Relaxed point defects in AgCO2 (P21/c)

Each is one defect in a periodic cell, named by the atoms that it adds and removes. Nearby atoms may have rearranged, and its site needn't be the most stable one. Unless it was free, the lattice is the bulk crystal's, which may come from another functional.

One interstitial C atom (Ag24C25O48, charge +1, atomic moments summing to 0.8 μB), relaxed in r2SCAN:
97
Lattice="-2.1537 -6.3079 9.2061 2.1537 -6.3079 -9.2061 10.0435 -6.3079 -0.0015" pbc="T T T"
O 8.111 -10.485 -8.185
O 3.713 -8.094 -8.014
Ag 2.09 -6.282 -7.711
Ag 7.602 -9.447 -5.994
Ag 4.467 -9.448 -5.895
O 6.368 -11.333 -5.705
O 9.783 -11.24 -5.746
O 3.077 -5.09 -5.746
O 1.854 -7.484 -5.646
O 5.266 -7.386 -5.624
C 9.866 -11.871 -4.659
C 3.124 -5.711 -4.651
C 9.154 -13.249 -4.586
C 6.429 -11.96 -4.611
C 2.449 -7.102 -4.595
C 5.785 -6.958 -4.554
O 6.99 -11.558 -3.555
O 10.5 -11.505 -3.627
O 3.652 -5.286 -3.581
Ag 1.697 -3.353 -3.569
O 9.233 -13.876 -3.495
O 3.661 -11.493 -3.538
O 2.517 -7.729 -3.508
O 5.813 -7.564 -3.452
O 8.886 -7.528 -3.426
Ag 1.104 -9.499 -3.16
Ag 7.752 -9.486 -3.169
Ag 4.599 -9.477 -3.117
O 10.337 -9.029 -1.854
Ag 3.11 -12.651 -1.406
Ag 6.536 -12.664 -1.402
Ag 9.94 -12.565 -1.437
Ag 3.268 -6.366 -1.397
Ag 6.551 -6.324 -1.401
O 7.442 -14.697 -1.085
O 1.858 -10.774 -1.087
O 5.259 -4.467 -1.097
O 5.172 -10.871 -1.044
O 8.445 -10.87 -1.007
O 4.083 -8.408 -0.981
O 7.339 -8.397 -0.962
O 0.769 -8.315 -1.021
O 1.994 -4.492 -1.024
C 0.702 -1.93 -1.034
C 8.725 -16.464 -0.093
C 8.058 -15.066 -0.049
C 4.667 -15.033 0.014
C 5.319 -10.205 0.018
C 8.635 -10.17 0.021
C 1.964 -10.134 -0.002
C 1.334 -8.714 0.034
C 5.354 -3.809 -0.024
C 4.678 -8.796 0.063
C 7.962 -8.768 0.069
C 2.102 -3.867 0.059
C 1.46 -2.461 0.175
O 9.301 -16.845 0.966
O 8.168 -14.409 1.023
O 5.949 -10.573 1.05
O 2.537 -10.535 1.046
O 9.373 -10.472 1.007
O 4.772 -14.37 1.08
O 1.43 -8.079 1.119
O 4.786 -8.149 1.14
O 8.115 -8.095 1.13
O 2.69 -4.236 1.11
Ag 6.824 -12.608 1.413
Ag 3.484 -12.531 1.438
Ag 3.501 -6.309 1.447
Ag 0.159 -6.211 1.391
Ag 6.754 -6.246 1.414
Ag 8.784 -15.625 3.043
Ag 8.778 -9.474 3.236
Ag 2.051 -9.439 3.233
Ag 5.559 -9.394 3.188
O 6.463 -13.783 3.546
O 4.242 -11.252 3.485
O 7.538 -11.315 3.513
O -0.265 -7.331 3.533
O 0.9 -4.896 3.517
O 3.003 -7.433 3.6
O 6.406 -7.334 3.579
C 7.593 -11.95 4.6
C 4.283 -11.859 4.589
C 3.599 -7.048 4.646
C 0.29 -6.946 4.595
C 0.948 -5.546 4.596
C 6.87 -13.315 4.65
O 8.184 -11.575 5.652
O 4.816 -11.436 5.653
O 3.688 -7.683 5.731
O 0.373 -7.612 5.668
Ag 2.489 -9.574 6.029
Ag 5.815 -9.444 5.966
Ag 7.891 -12.6 7.841
O 6.503 -10.811 8.039
O 1.877 -8.375 8.182

One interstitial C atom (Ag24C25O48, charge -1, atomic moments summing to 0.7 μB), loosely relaxed in r2SCAN:
97
Lattice="-2.1537 -6.3079 9.2061 2.1537 -6.3079 -9.2061 10.0435 -6.3079 -0.0015" pbc="T T T"
O 8.164 -10.542 -8.162
O 3.687 -8.117 -7.988
Ag 2.153 -6.333 -7.718
Ag 4.44 -9.355 -6.018
Ag 7.504 -9.472 -5.949
O 6.316 -11.368 -5.69
O 9.761 -11.16 -5.736
O 3.026 -5.138 -5.722
O 1.748 -7.494 -5.586
O 5.305 -7.316 -5.598
C 9.889 -11.821 -4.671
C 9.177 -13.195 -4.586
C 6.404 -12.009 -4.608
C 2.398 -7.145 -4.558
C 3.085 -5.759 -4.628
C 5.795 -6.883 -4.519
O 10.57 -11.488 -3.661
O 6.989 -11.623 -3.559
O 3.767 -11.456 -3.567
O 3.642 -5.344 -3.571
O 9.279 -13.821 -3.497
O 2.513 -7.797 -3.489
Ag 1.749 -3.288 -3.479
O 5.798 -7.481 -3.415
O 8.715 -7.523 -3.44
Ag 4.681 -9.443 -3.182
Ag 1.073 -9.572 -3.132
Ag 7.832 -9.573 -3.114
O 10.276 -9.024 -1.919
Ag 10.121 -12.504 -1.457
Ag 6.399 -12.657 -1.386
Ag 6.785 -6.34 -1.417
Ag 2.809 -12.836 -1.347
Ag 3.221 -6.329 -1.347
O 8.711 -17.005 -1.152
O 7.424 -14.631 -1.075
O 5.178 -10.792 -1.07
O 2.019 -10.704 -1.13
O 2.001 -4.48 -1.073
O 5.336 -4.534 -1.079
O 8.446 -10.95 -0.995
O 0.788 -8.326 -1
O 4.112 -8.329 -1.01
C 0.597 -1.964 -0.977
O 7.331 -8.489 -0.929
C 8.748 -16.357 -0.063
C 4.717 -15.101 0.028
C 8.047 -14.978 -0.034
C 5.269 -10.155 0.009
C 2.022 -10.127 -0.015
C 1.36 -8.732 0.047
C 5.408 -3.875 -0.008
C 2.031 -3.823 0.022
C 8.552 -10.293 0.073
C 7.901 -8.889 0.122
C 4.662 -8.733 0.051
C 1.37 -2.491 0.129
O 9.306 -16.734 0.999
O 8.132 -14.315 1.034
O 4.727 -14.486 1.131
O 9.157 -10.661 1.122
O 2.524 -10.566 1.059
O 5.816 -10.561 1.074
O 1.44 -8.108 1.143
O 4.742 -8.103 1.14
O 2.637 -4.237 1.068
O 7.99 -8.246 1.205
Ag 3.434 -12.604 1.397
Ag 6.639 -12.614 1.438
Ag 3.446 -6.27 1.443
Ag 0.22 -6.242 1.381
Ag 6.951 -6.244 1.382
Ag 8.873 -15.573 3.071
Ag 5.593 -9.341 3.185
Ag 1.984 -9.483 3.256
Ag 8.726 -9.508 3.27
O 6.518 -13.88 3.519
O 7.43 -11.335 3.534
O 4.219 -11.174 3.518
O 0.848 -4.792 3.542
O 2.959 -7.467 3.603
O -0.263 -7.251 3.564
O 6.407 -7.274 3.59
C 6.814 -13.362 4.641
C 7.533 -11.998 4.602
C 4.286 -11.781 4.619
C 3.589 -7.105 4.637
C 0.347 -6.882 4.602
C 0.986 -5.473 4.596
O 8.156 -11.647 5.642
O 4.84 -11.359 5.674
O 3.731 -7.77 5.697
O 0.502 -7.569 5.651
Ag 5.9 -9.391 5.987
Ag 2.463 -9.628 6.071
Ag 7.747 -12.624 7.989
O 2.053 -8.378 8.159

One interstitial O atom (Ag24C24O49, charge +2), loosely relaxed in r2SCAN:
97
Lattice="-2.1537 -6.3079 9.2061 2.1537 -6.3079 -9.2061 10.0435 -6.3079 -0.0015" pbc="T T T"
O 7.956 -10.31 -8.165
Ag 2.4 -6.555 -7.741
Ag 4.461 -9.556 -6.007
Ag 7.627 -9.409 -5.957
O 6.41 -11.293 -5.72
O 9.668 -11.263 -5.702
O 5.146 -7.418 -5.681
O 1.787 -7.331 -5.647
C 3.122 -5.591 -4.655
C 9.074 -13.306 -4.582
C 6.476 -11.924 -4.626
C 9.739 -11.907 -4.62
C 2.424 -6.973 -4.604
C 5.735 -7.014 -4.636
O 3.72 -11.589 -3.557
O 7.03 -11.521 -3.567
O 10.325 -11.534 -3.565
O 3.662 -5.193 -3.587
O 9.14 -13.938 -3.488
O 2.509 -7.634 -3.542
O 5.818 -7.627 -3.541
O 9.113 -7.563 -3.368
Ag 4.642 -9.541 -3.208
Ag 1.043 -9.367 -3.198
Ag 1.288 -3.273 -3.206
Ag 7.8 -9.436 -3.149
Ag 3.105 -12.371 -1.464
Ag 3.44 -6.464 -1.457
Ag 6.762 -12.828 -1.443
Ag 9.684 -12.513 -1.366
Ag 6.409 -6.172 -1.394
O 2.161 -10.358 -1.244
O 5.333 -11.01 -1.105
O 8.482 -10.637 -1.09
O 4.352 -8.471 -1.082
O 0.669 -8.152 -1.053
O 1.993 -4.751 -1.077
O 5.205 -4.249 -1.109
O 7.593 -14.92 -1.044
O 7.377 -8.189 -1.024
O 0.744 -2.393 -0.977
C 2.087 -9.825 -0.102
C 8.802 -16.743 -0.006
C 8.139 -15.316 0.022
C 4.594 -14.795 0.004
O 1.672 -12.614 0.003
C 5.449 -10.346 -0.039
C 8.536 -10.015 0.007
C 4.858 -8.906 -0.011
C 7.945 -8.576 0.036
C 1.3 -8.484 -0.013
C 2.051 -4.129 0.014
C 5.256 -3.607 -0.024
C 1.262 -2.789 0.103
O 6.017 -10.733 1.022
O 2.606 -10.22 0.976
O 9.328 -17.127 1.082
O 8.191 -14.674 1.106
O 4.638 -14.159 1.09
O 9.041 -10.451 1.079
O 4.913 -8.285 1.086
O 1.356 -7.862 1.078
O 8.063 -7.912 1.102
O 2.683 -4.46 1.053
O 1.186 -2.257 1.245
Ag 6.986 -12.75 1.391
Ag 3.713 -6.407 1.363
Ag 6.633 -6.096 1.441
Ag 3.197 -12.32 1.52
Ag -0.09 -6.149 1.457
Ag 5.595 -9.486 3.148
Ag 8.898 -15.792 3.175
Ag 8.754 -9.383 3.207
Ag 2.062 -9.34 3.205
O 4.282 -11.359 3.364
O 0.947 -11.282 3.447
O 7.576 -11.295 3.541
O 0.843 -4.983 3.544
O 6.458 -13.737 3.649
O -0.315 -7.423 3.583
O 3.07 -7.389 3.562
O 6.366 -7.401 3.565
C 4.266 -11.938 4.495
C 7.66 -11.909 4.636
C 0.228 -7.024 4.649
C 3.656 -7.015 4.617
C 0.928 -5.642 4.607
C 6.975 -13.292 4.707
O 4.781 -11.493 5.554
O 8.251 -11.504 5.679
O 3.728 -7.659 5.699
O 0.252 -7.639 5.754
Ag 5.767 -9.514 5.955
Ag 2.342 -9.439 6.028
Ag 8.041 -12.91 7.685
O 6.606 -11.071 8.114
O 1.912 -8.106 8.122

One interstitial O atom (Ag24C24O49, charge -2), loosely relaxed in r2SCAN:
97
Lattice="-2.1537 -6.3079 9.2061 2.1537 -6.3079 -9.2061 10.0435 -6.3079 -0.0015" pbc="T T T"
O 7.954 -10.532 -8.158
Ag 2.147 -6.279 -7.783
Ag 7.795 -9.349 -6.046
Ag 4.186 -9.491 -5.926
O 6.332 -11.097 -5.656
O 9.604 -11.337 -5.641
O 5.092 -7.464 -5.63
O 1.869 -7.248 -5.609
C 9.736 -11.99 -4.573
C 6.468 -11.78 -4.607
C 5.768 -7.123 -4.616
C 2.465 -6.852 -4.568
C 3.111 -5.443 -4.591
C 9.093 -13.397 -4.531
O 3.678 -11.622 -3.622
O 7.118 -11.439 -3.579
O 5.948 -7.818 -3.586
O 3.815 -5.138 -3.585
O 9.213 -14.074 -3.472
O 10.345 -11.603 -3.537
O 2.572 -7.51 -3.5
Ag 1.39 -9.431 -3.211
Ag 7.998 -9.402 -3.199
Ag 1.102 -3.222 -3.174
Ag 4.359 -9.508 -3.042
Ag 9.894 -12.733 -1.39
Ag 3.209 -12.64 -1.404
Ag 6.572 -12.576 -1.409
Ag 6.142 -6.57 -1.344
Ag 3.095 -6.431 -1.292
O 8.769 -16.997 -1.191
O 2.208 -10.688 -1.216
O 5.381 -4.372 -1.157
O 7.44 -14.628 -1.112
O 8.706 -10.825 -1.118
O 5.396 -10.703 -1.112
O 0.905 -8.35 -1.067
O 4.357 -8.19 -1.088
O 1.962 -4.51 -1.103
O 7.713 -8.308 -1.038
O 0.829 -2.058 -1.019
C 8.535 -16.489 -0.059
C 7.912 -15.07 -0.026
C 4.668 -15.01 -0.002
C 1.858 -10.289 -0.046
C 8.794 -10.198 -0.028
C 5.409 -10.074 -0.012
C 1.152 -8.924 0.041
C 8.214 -8.764 0.022
C 2.02 -3.887 -0.004
C 5.338 -3.79 -0.043
C 1.372 -2.478 0.047
C 4.565 -8.759 0.161
O 3.402 -9.199 0.764
O 1.756 -11.062 0.973
O 9.35 -10.623 1.026
O 6.016 -10.508 1.022
O 5.2 -7.905 1.039
O 8.764 -17.02 1.059
O 7.91 -14.473 1.084
O 4.741 -14.36 1.075
O 8.31 -8.158 1.126
O 2.565 -4.3 1.054
O 1.422 -1.862 1.139
O 0.819 -8.473 1.175
Ag 3.39 -12.558 1.409
Ag 6.83 -12.516 1.379
Ag 0.072 -6.385 1.404
Ag 3.667 -6.3 1.421
Ag 6.86 -6.286 1.406
Ag 2.375 -9.418 2.951
Ag 5.314 -9.387 3.077
Ag 8.747 -15.794 3.186
Ag 8.988 -9.353 3.181
O 4.18 -11.381 3.469
O 7.583 -11.139 3.51
O 0.793 -5.063 3.478
O 6.438 -13.59 3.576
O 0.749 -11.032 3.607
O -0.428 -7.452 3.605
O 6.324 -7.439 3.637
O 3.032 -7.244 3.598
C 7.036 -13.203 4.617
C 4.265 -12.022 4.555
C 7.697 -11.801 4.572
C 0.24 -7.104 4.618
C 3.642 -6.87 4.631
C 0.913 -5.708 4.558
O 4.828 -11.63 5.61
O 8.325 -11.441 5.609
O 7.151 -13.853 5.69
O 0.383 -7.773 5.675
O 3.756 -7.533 5.702
Ag 5.649 -9.571 5.941
Ag 2.567 -9.429 5.885
Ag 7.852 -12.605 7.791
O 1.938 -8.325 8.144

One interstitial O atom (Ag24C24O49, charge +1, atomic moments summing to 1 μB), loosely relaxed in r2SCAN:
97
Lattice="-2.1537 -6.3079 9.2061 2.1537 -6.3079 -9.2061 10.0435 -6.3079 -0.0015" pbc="T T T"
O 7.967 -10.329 -8.185
Ag 2.405 -6.557 -7.715
Ag 4.467 -9.533 -6.017
Ag 7.614 -9.4 -5.977
O 6.385 -11.294 -5.707
O 9.665 -11.249 -5.698
O 5.149 -7.406 -5.669
O 1.776 -7.339 -5.644
C 3.115 -5.601 -4.656
C 9.08 -13.296 -4.585
C 6.469 -11.934 -4.622
C 9.744 -11.897 -4.62
C 2.422 -6.984 -4.605
C 5.742 -7.007 -4.626
O 3.729 -11.583 -3.56
O 7.037 -11.543 -3.566
O 10.341 -11.532 -3.568
O 3.66 -5.2 -3.593
O 9.165 -13.937 -3.5
O 2.515 -7.649 -3.547
O 5.834 -7.627 -3.535
O 9.135 -7.589 -3.396
Ag 4.656 -9.542 -3.204
Ag 1.039 -9.391 -3.189
Ag 1.277 -3.253 -3.189
Ag 7.779 -9.452 -3.143
Ag 6.77 -12.812 -1.45
Ag 3.101 -12.364 -1.493
Ag 3.459 -6.456 -1.471
Ag 9.682 -12.505 -1.372
Ag 6.408 -6.17 -1.399
O 2.146 -10.353 -1.248
O 5.335 -11.001 -1.108
O 8.473 -10.634 -1.087
O 4.345 -8.472 -1.079
O 1.984 -4.755 -1.075
O 5.197 -4.263 -1.124
O 7.582 -14.9 -1.025
O 0.651 -8.154 -1.047
O 7.37 -8.188 -1.02
O 0.731 -2.397 -0.963
C 2.086 -9.82 -0.107
C 8.799 -16.721 0.003
C 8.137 -15.297 0.034
C 4.596 -14.817 -0.004
O 1.674 -12.615 -0.001
C 5.454 -10.344 -0.038
C 8.535 -10.014 0.01
C 4.859 -8.909 -0.014
C 7.941 -8.578 0.037
C 1.298 -8.48 -0.016
C 2.054 -4.134 0.016
C 5.258 -3.625 -0.038
C 1.264 -2.795 0.105
O 6.024 -10.735 1.019
O 2.62 -10.217 0.961
O 2.702 -4.459 1.047
O 9.333 -17.113 1.08
O 8.198 -14.66 1.12
O 4.646 -14.189 1.087
O 9.048 -10.45 1.076
O 4.922 -8.289 1.083
O 1.367 -7.858 1.076
O 8.06 -7.92 1.107
O 1.204 -2.263 1.247
Ag 6.986 -12.752 1.397
Ag 3.712 -6.418 1.37
Ag 6.623 -6.111 1.448
Ag 3.266 -12.34 1.488
Ag -0.108 -6.157 1.47
Ag 5.616 -9.469 3.143
Ag 8.906 -15.781 3.189
Ag 2.075 -9.361 3.188
Ag 8.737 -9.381 3.202
O 0.929 -11.29 3.449
O 4.26 -11.333 3.393
O 7.561 -11.296 3.534
O 0.836 -4.967 3.548
O 6.443 -13.735 3.634
O -0.311 -7.414 3.591
O 3.053 -7.391 3.565
O 6.358 -7.379 3.564
C 4.266 -11.926 4.51
C 7.653 -11.915 4.626
C 3.65 -7.025 4.617
C 0.93 -5.63 4.607
C 6.974 -13.304 4.692
C 0.235 -7.013 4.654
O 4.797 -11.496 5.569
O 8.247 -11.515 5.669
O 3.73 -7.674 5.695
O 0.269 -7.631 5.756
Ag 2.334 -9.45 6.016
Ag 5.782 -9.522 5.973
Ag 7.974 -12.891 7.716
O 6.595 -11.04 8.118
O 1.907 -8.118 8.125

One interstitial O atom (Ag24C24O49, charge -1, atomic moments summing to 0.9 μB), loosely relaxed in r2SCAN:
97
Lattice="-2.1537 -6.3079 9.2061 2.1537 -6.3079 -9.2061 10.0435 -6.3079 -0.0015" pbc="T T T"
O 8.031 -10.699 -8.175
O 3.539 -8.042 -8.094
Ag 2.186 -6.18 -7.763
Ag 7.803 -9.445 -6.069
Ag 4.211 -9.46 -5.957
O 9.664 -11.359 -5.675
O 6.309 -11.181 -5.681
O 5.091 -7.42 -5.667
O 1.864 -7.32 -5.635
C 5.795 -7.097 -4.665
C 9.765 -11.994 -4.591
C 6.434 -11.838 -4.616
C 2.438 -6.924 -4.583
C 3.078 -5.514 -4.619
C 9.11 -13.397 -4.541
O 6.014 -7.81 -3.656
O 3.669 -11.576 -3.585
O 7.072 -11.486 -3.581
O 3.762 -5.191 -3.606
O 9.213 -14.056 -3.472
O 10.345 -11.59 -3.545
O 2.53 -7.572 -3.506
Ag 1.35 -9.492 -3.201
Ag 8.021 -9.49 -3.236
Ag 1.084 -3.194 -3.161
Ag 4.378 -9.428 -3.075
Ag 6.524 -6.549 -1.469
Ag 10.02 -12.787 -1.401
Ag 3.348 -12.725 -1.433
Ag 6.404 -12.507 -1.369
Ag 3.103 -6.301 -1.367
O 8.687 -16.905 -1.167
O 2.158 -10.825 -1.17
O 4.518 -7.976 -1.187
O 5.425 -4.525 -1.171
O 7.359 -14.546 -1.058
O 8.676 -10.988 -1.076
O 5.284 -10.572 -1.08
O 7.725 -8.467 -1.054
O 1.893 -4.414 -1.111
O 0.957 -8.44 -1.043
O 0.737 -1.975 -1.026
C 8.526 -16.375 -0.034
C 4.708 -15.18 0.012
C 7.882 -14.959 0.016
C 1.888 -10.387 -0.02
C 8.802 -10.331 -0.009
C 5.334 -9.92 0.003
C 8.212 -8.901 0.021
C 5.387 -3.96 -0.05
C 1.96 -3.784 -0.017
C 1.312 -2.37 0.031
C 1.192 -9.003 0.064
C 4.653 -8.499 0.058
O 3.479 -8.63 0.761
O 9.398 -10.706 1.041
O 5.314 -7.658 0.97
O 2.506 -4.194 1.041
O 8.84 -16.898 1.069
O 4.795 -14.543 1.097
O 7.911 -14.345 1.114
O 2.099 -10.997 1.069
O 5.865 -10.371 1.066
O 8.29 -8.276 1.115
O 0.874 -8.557 1.198
Ag 7.1 -6.337 1.336
Ag 3.568 -12.676 1.36
Ag 6.643 -12.443 1.427
Ag 0.189 -6.441 1.412
Ag 3.265 -6.334 1.413
Ag 2.299 -9.447 3.077
Ag 8.728 -15.747 3.216
Ag 5.342 -9.367 3.163
Ag 9.002 -9.427 3.181
O 4.172 -11.332 3.43
O 7.546 -11.178 3.508
O 0.829 -5.047 3.493
O 6.405 -13.635 3.569
O 0.731 -11.122 3.56
O -0.404 -7.424 3.634
O 6.35 -7.44 3.617
O 3.037 -7.339 3.608
C 4.266 -11.986 4.509
C 6.985 -13.241 4.617
C 7.641 -11.836 4.577
C 0.923 -5.674 4.585
C 0.249 -7.071 4.656
C 3.613 -6.928 4.652
O 4.825 -11.595 5.569
O 8.246 -11.479 5.628
O 7.088 -13.893 5.694
O 0.38 -7.734 5.719
O 3.694 -7.559 5.743
Ag 2.518 -9.488 5.944
Ag 5.585 -9.508 6.006
Ag 7.54 -12.613 7.82
O 1.978 -8.475 8.168

Ag in place of one C atom (Ag25C23O48, charge +1, atomic moments summing to 1.9 μB), loosely relaxed in r2SCAN:
96
Lattice="-2.1537 -6.3079 9.2061 2.1537 -6.3079 -9.2061 10.0435 -6.3079 -0.0015" pbc="T T T"
O 8.077 -10.701 -8.164
O 3.63 -8.048 -8.117
Ag 2.223 -6.253 -7.797
Ag 7.584 -9.51 -6.018
Ag 4.402 -9.377 -6.016
O 9.722 -11.134 -5.747
O 1.833 -7.439 -5.679
O 3.001 -5.005 -5.707
O 6.36 -11.421 -5.631
O 5.203 -7.318 -5.627
C 9.066 -13.174 -4.685
C 9.796 -11.812 -4.689
C 2.413 -7.067 -4.622
C 5.795 -6.92 -4.585
C 3.059 -5.657 -4.627
C 6.381 -11.973 -4.497
O 8.775 -13.665 -3.562
O 10.406 -11.5 -3.628
O 2.504 -7.735 -3.554
O 3.6 -5.28 -3.552
O 3.63 -11.423 -3.526
O 9.158 -7.684 -3.496
O 5.892 -7.557 -3.503
O 6.848 -11.481 -3.436
Ag 1.131 -9.516 -3.375
Ag 7.845 -9.505 -3.241
Ag 4.638 -9.421 -3.201
Ag 1.252 -3.162 -3.183
O 10.3 -14.781 -1.719
Ag 9.708 -12.789 -1.517
Ag 3.543 -12.734 -1.501
Ag 6.695 -6.377 -1.474
Ag 6.484 -12.665 -1.306
Ag 3.064 -6.372 -1.334
O 8.699 -10.887 -1.175
O 1.893 -10.932 -1.14
O 5.194 -10.779 -1.085
O 7.477 -8.483 -1.069
O 5.207 -4.653 -1.078
O 1.878 -4.489 -1.072
O 7.293 -14.724 -0.961
O 4.123 -8.32 -1.036
O 0.728 -2.056 -1.012
C 2.087 -10.387 -0.071
C 8.728 -10.272 -0.077
C 8.641 -16.458 0.006
C 5.346 -10.112 -0.023
C 8.09 -8.864 -0.037
C 4.725 -8.692 0.013
Ag 1.193 -8.369 -0.032
C 5.314 -4.014 0.002
C 1.972 -3.839 0.003
C 1.344 -2.414 0.031
C 4.666 -15.226 0.07
C 7.944 -15.071 0.064
O 9.279 -16.814 1.039
O 9.234 -10.685 1.006
O 2.635 -10.591 1.003
O 5.952 -10.494 1.015
O 8.23 -8.207 1.03
O 4.808 -14.572 1.139
O 8.077 -14.395 1.122
O 4.841 -8.041 1.082
O 2.529 -4.244 1.066
Ag 6.987 -6.327 1.299
Ag 3.645 -12.652 1.446
Ag 6.702 -12.58 1.457
Ag 0.226 -6.21 1.478
Ag 3.352 -6.339 1.589
O 1.684 -7.788 1.781
Ag 8.726 -9.434 3.106
Ag 8.905 -15.625 3.188
Ag 5.533 -9.345 3.195
Ag 1.959 -9.379 3.331
O 6.649 -7.391 3.408
O 7.503 -11.314 3.487
O 4.199 -11.185 3.475
O 0.892 -4.907 3.522
O 6.303 -13.734 3.589
O 3.413 -7.662 3.703
O -0.441 -7.247 3.659
C 6.903 -13.347 4.63
C 7.565 -11.946 4.575
C 4.296 -11.822 4.56
C 0.919 -5.523 4.623
C 0.218 -6.908 4.681
C 3.645 -7.096 4.804
O 8.131 -11.545 5.634
O 4.888 -11.434 5.606
O 0.354 -7.585 5.735
O 3.445 -7.596 5.941
Ag 5.858 -9.437 6.039
Ag 2.373 -9.605 6.089
Ag 7.632 -12.68 7.807
O 6.369 -10.815 8.147
O 1.889 -8.53 8.252

Ag in place of one C atom (Ag25C23O48, charge +3), loosely relaxed in r2SCAN:
96
Lattice="-2.1537 -6.3079 9.2061 2.1537 -6.3079 -9.2061 10.0435 -6.3079 -0.0015" pbc="T T T"
O 8.107 -10.704 -8.137
O 3.62 -8.051 -8.108
Ag 2.143 -6.319 -7.76
Ag 7.613 -9.516 -5.967
Ag 4.419 -9.286 -6.041
O 6.426 -11.455 -5.692
O 9.821 -11.144 -5.727
O 1.725 -7.488 -5.658
O 3.001 -5.09 -5.692
O 5.222 -7.275 -5.597
C 9.095 -13.124 -4.573
C 6.368 -12.072 -4.587
C 9.822 -11.754 -4.619
C 2.312 -7.132 -4.592
C 3.004 -5.741 -4.602
C 5.779 -6.865 -4.543
O 3.687 -11.385 -3.676
O 6.836 -11.636 -3.506
O 10.361 -11.383 -3.544
O 2.364 -7.787 -3.521
O 9.089 -7.723 -3.461
O 5.85 -7.498 -3.454
O 3.516 -5.366 -3.515
O 9.028 -13.703 -3.445
Ag 4.627 -9.374 -3.254
Ag 7.759 -9.574 -3.181
Ag 1.337 -3.095 -3.181
Ag 0.717 -9.375 -3.048
Ag 3.858 -12.843 -1.823
Ag 6.542 -6.416 -1.415
Ag 6.647 -12.675 -1.327
Ag 9.743 -12.707 -1.325
O 1.887 -11.051 -1.331
Ag 2.904 -6.506 -1.315
O 0.376 -8.331 -1.164
O 5.247 -10.827 -1.131
O 8.703 -10.792 -1.098
O 7.389 -8.432 -1.052
O 1.975 -4.443 -1.095
O 7.298 -14.777 -1.001
O 4.053 -8.427 -1.042
O 5.176 -4.687 -1.028
O 0.807 -2.02 -1.038
C 2.288 -10.92 -0.243
C 8.708 -16.486 -0.12
C 5.348 -10.179 -0.051
C 7.988 -15.125 -0.005
C 8.637 -10.167 -0.003
C 4.675 -8.77 0.003
C 7.981 -8.79 0.002
C 5.338 -4.022 0.027
C 2.08 -3.788 -0.025
C 1.401 -2.381 0.018
C 4.758 -15.216 0.092
O 9.558 -16.774 0.816
Ag 0.817 -8.753 0.809
O 1.9 -7.103 0.78
O 2.691 -10.808 0.857
O 5.938 -10.565 0.996
O 2.661 -4.157 1.038
O 8.139 -14.473 1.066
O 9.059 -10.56 1.122
O 4.806 -8.119 1.072
O 8.086 -8.135 1.076
O 4.947 -14.578 1.156
Ag 6.919 -6.316 1.35
Ag 0.33 -5.891 1.282
Ag 6.942 -12.588 1.472
Ag 4.04 -12.653 1.628
Ag 3.574 -6.19 1.624
Ag 5.61 -9.327 3.136
Ag 8.847 -15.577 3.227
Ag 8.621 -9.444 3.323
Ag 1.906 -9.469 3.449
O -0.289 -7.218 3.432
O 0.916 -4.798 3.391
O 7.472 -11.33 3.539
O 4.201 -11.129 3.506
O 6.329 -13.766 3.597
O 2.975 -7.552 3.579
O 6.466 -7.266 3.559
C 0.27 -6.847 4.503
C 0.953 -5.454 4.47
C 7.519 -11.96 4.636
C 4.263 -11.758 4.604
C 6.877 -13.378 4.669
C 3.523 -7.164 4.66
O 0.341 -7.497 5.58
O 8.042 -11.54 5.701
O 4.799 -11.347 5.666
O 3.535 -7.799 5.744
Ag 5.706 -9.335 5.964
Ag 2.273 -9.705 6.214
Ag 7.533 -12.78 7.825
O 6.288 -10.924 8.127
O 1.983 -8.503 8.276
